Relaxed structures from a DFT study of gaseous GaH(NMe2); name: (dimethylamido)hydridogallium

They can include metastable forms and fragments. An ion may have rearranged or come apart. Learned potentials proposed many of the starting structures.

The neutral form of GaH(NMe2) (2 C, 1 Ga, 7 H and 1 N atoms, doublet), relaxed in ωB97X-D3(BJ):
11
pbc="F F F"
Ga -0.261 -2.122 0.03
H -1.008 -2.615 1.347
C 0.677 0.327 -1.219
N 0.018 -0.319 -0.104
C -0.411 0.613 0.92
H 0.014 1.054 -1.711
H 0.981 -0.41 -1.965
H 1.575 0.871 -0.893
H 0.44 1.17 1.336
H -1.123 1.349 0.518
H -0.902 0.083 1.74

The cation of GaH(NMe2) (2 C, 1 Ga, 7 H and 1 N atoms, charge +1, singlet), relaxed in ωB97X-D3(BJ):
11
pbc="F F F"
Ga -0.373 -1.913 0.323
H -0.658 -3.375 0.568
C 0.642 0.253 -1.167
N -0.045 -0.229 0.039
C -0.432 0.826 0.985
H -0.008 0.941 -1.713
H 0.904 -0.574 -1.832
H 1.561 0.773 -0.886
H 0.458 1.362 1.326
H -1.111 1.529 0.498
H -0.938 0.409 1.859

The anion of GaH(NMe2) (2 C, 1 Ga, 7 H and 1 N atoms, charge -1, singlet), relaxed in ωB97X-D3(BJ):
11
pbc="F F F"
Ga -0.192 -2.286 -0.1
H -0.99 -2.318 1.421
C 0.662 0.324 -1.19
N 0.015 -0.354 -0.103
C -0.418 0.572 0.906
H -0.002 1.058 -1.691
H 0.986 -0.4 -1.945
H 1.556 0.895 -0.865
H 0.424 1.154 1.336
H -1.134 1.323 0.513
H -0.906 0.031 1.719
